Relaxed structures from a DFT study of Au on Rh's site at the coherent twin boundary on (111) in Rh (Fm-3m)

They can include metastable forms and reference structures, such as a clean host or a free molecule. Learned potentials proposed many of the starting structures, and made any amorphous part.

A guest at one site (AuRh191), relaxed in r2SCAN:
192
Lattice="8.0634 -4.6554 0 0 9.3109 0 0 0 35.1183" pbc="T T T"
Rh 4.032 -2.328 -0.002
Rh 6.7 -2.294 -0.002
Au 0 0 -0.002
Rh 2.727 0 -0.002
Rh 5.376 0 -0.002
Rh 4.032 2.328 -0.002
Rh 6.7 2.294 -0.002
Rh 1.364 2.362 -0.002
Rh 0 4.655 -0.002
Rh 2.688 4.655 -0.002
Rh 5.336 4.655 -0.002
Rh 1.364 6.949 -0.002
Rh 5.381 -3.106 2.195
Rh 1.365 -0.788 2.235
Rh 4.036 -0.779 2.201
Rh 6.721 -0.771 2.201
Rh 2.683 1.549 2.195
Rh 0 1.577 2.235
Rh 5.371 1.55 2.201
Rh 1.343 3.885 2.201
Rh 4.028 3.876 2.201
Rh 6.698 3.867 2.235
Rh 0 6.213 2.195
Rh 2.693 6.206 2.201
Rh 6.718 -3.879 4.403
Rh 2.689 -1.553 4.4
Rh 5.378 -1.551 4.397
Rh 1.345 0.777 4.403
Rh 4.031 0.774 4.397
Rh 6.718 0.777 4.397
Rh 0 3.105 4.4
Rh 2.686 3.104 4.397
Rh 5.374 3.103 4.4
Rh 1.345 5.433 4.397
Rh 4.032 5.429 4.397
Rh 0 7.758 4.403
Rh 4.03 -2.327 6.58
Rh 6.718 -2.327 6.587
Rh 0 0 6.586
Rh 2.689 0.001 6.587
Rh 5.376 0 6.585
Rh 1.345 2.328 6.587
Rh 4.033 2.329 6.58
Rh 6.72 2.326 6.587
Rh 0 4.653 6.58
Rh 2.688 4.655 6.585
Rh 5.374 4.656 6.587
Rh 1.344 6.982 6.587
Rh 5.377 -3.104 8.784
Rh 1.344 -0.776 8.784
Rh 4.032 -0.776 8.783
Rh 6.72 -0.775 8.783
Rh 0 1.552 8.784
Rh 2.687 1.551 8.784
Rh 5.375 1.552 8.783
Rh 1.344 3.88 8.783
Rh 4.031 3.879 8.783
Rh 6.719 3.879 8.784
Rh 0 6.209 8.784
Rh 2.689 6.207 8.783
Rh 4.032 -2.328 10.982
Rh 6.72 -2.327 10.983
Rh 0 0 10.982
Rh 2.688 0 10.983
Rh 5.376 0 10.981
Rh 1.344 2.328 10.983
Rh 4.031 2.328 10.982
Rh 6.719 2.328 10.983
Rh 0 4.656 10.982
Rh 2.688 4.655 10.981
Rh 5.376 4.655 10.983
Rh 1.344 6.983 10.983
Rh 6.719 -3.879 13.168
Rh 2.688 -1.552 13.167
Rh 5.376 -1.552 13.168
Rh 1.344 0.776 13.168
Rh 4.032 0.776 13.168
Rh 6.719 0.776 13.168
Rh 0 3.104 13.167
Rh 2.688 3.104 13.168
Rh 5.376 3.104 13.167
Rh 1.344 5.431 13.168
Rh 4.032 5.431 13.168
Rh 0 7.759 13.168
Rh 5.376 -3.104 15.363
Rh 1.344 -0.776 15.363
Rh 4.032 -0.776 15.363
Rh 6.72 -0.776 15.363
Rh 0 1.552 15.363
Rh 2.688 1.552 15.363
Rh 5.376 1.552 15.363
Rh 1.344 3.88 15.363
Rh 4.032 3.879 15.363
Rh 6.719 3.879 15.363
Rh 0 6.207 15.363
Rh 2.688 6.207 15.363
Rh 4.032 -2.328 17.557
Rh 6.72 -2.328 17.557
Rh 0 0 17.557
Rh 2.688 0 17.557
Rh 5.376 0 17.557
Rh 1.344 2.328 17.557
Rh 4.032 2.328 17.557
Rh 6.72 2.328 17.557
Rh 0 4.655 17.557
Rh 2.688 4.655 17.557
Rh 5.376 4.655 17.557
Rh 1.344 6.983 17.557
Rh 6.719 -3.879 19.751
Rh 2.688 -1.552 19.751
Rh 5.376 -1.552 19.751
Rh 1.344 0.776 19.751
Rh 4.032 0.776 19.751
Rh 6.72 0.776 19.751
Rh 0 3.104 19.751
Rh 2.688 3.103 19.751
Rh 5.376 3.104 19.751
Rh 1.344 5.431 19.751
Rh 4.032 5.431 19.751
Rh 0 7.759 19.751
Rh 5.376 -3.104 21.946
Rh 1.344 -0.776 21.946
Rh 4.032 -0.776 21.946
Rh 6.719 -0.776 21.946
Rh 0 1.552 21.946
Rh 2.688 1.552 21.946
Rh 5.376 1.552 21.946
Rh 1.344 3.88 21.946
Rh 4.032 3.88 21.946
Rh 6.719 3.879 21.946
Rh 0 6.207 21.946
Rh 2.688 6.207 21.946
Rh 4.031 -2.328 24.132
Rh 6.719 -2.328 24.131
Rh 0 0 24.131
Rh 2.688 0 24.131
Rh 5.376 0 24.133
Rh 1.344 2.328 24.131
Rh 4.032 2.328 24.132
Rh 6.72 2.327 24.131
Rh 0 4.655 24.132
Rh 2.688 4.655 24.133
Rh 5.376 4.656 24.131
Rh 1.344 6.983 24.131
Rh 6.719 -3.879 26.33
Rh 2.687 -1.551 26.329
Rh 5.375 -1.552 26.331
Rh 1.344 0.776 26.33
Rh 4.032 0.776 26.331
Rh 6.72 0.775 26.331
Rh 0 3.102 26.329
Rh 2.689 3.104 26.331
Rh 5.377 3.104 26.329
Rh 1.344 5.431 26.331
Rh 4.031 5.432 26.331
Rh 0 7.759 26.33
Rh 4.033 -2.329 28.534
Rh 6.72 -2.326 28.527
Rh 0 0 28.527
Rh 2.689 -0.001 28.527
Rh 5.376 0 28.529
Rh 1.344 2.329 28.527
Rh 4.03 2.327 28.534
Rh 6.718 2.327 28.527
Rh 0 4.657 28.534
Rh 2.688 4.655 28.529
Rh 5.374 4.655 28.527
Rh 1.345 6.982 28.527
Rh 5.374 -3.103 30.714
Rh 1.345 -0.777 30.711
Rh 4.031 -0.774 30.717
Rh 6.718 -0.777 30.717
Rh 0 1.553 30.711
Rh 2.689 1.553 30.714
Rh 5.378 1.551 30.717
Rh 1.345 3.878 30.717
Rh 4.032 3.881 30.717
Rh 6.718 3.879 30.711
Rh 0 6.206 30.714
Rh 2.686 6.207 30.717
Rh 6.698 -3.867 32.879
Rh 5.371 -1.55 32.913
Rh 2.683 -1.549 32.918
Rh 1.365 0.788 32.879
Rh 4.036 0.779 32.913
Rh 6.721 0.771 32.913
Rh 0 3.098 32.918
Rh 2.693 3.105 32.913
Rh 5.381 3.106 32.918
Rh 1.343 5.426 32.913
Rh 4.028 5.435 32.913
Rh 0 7.734 32.879
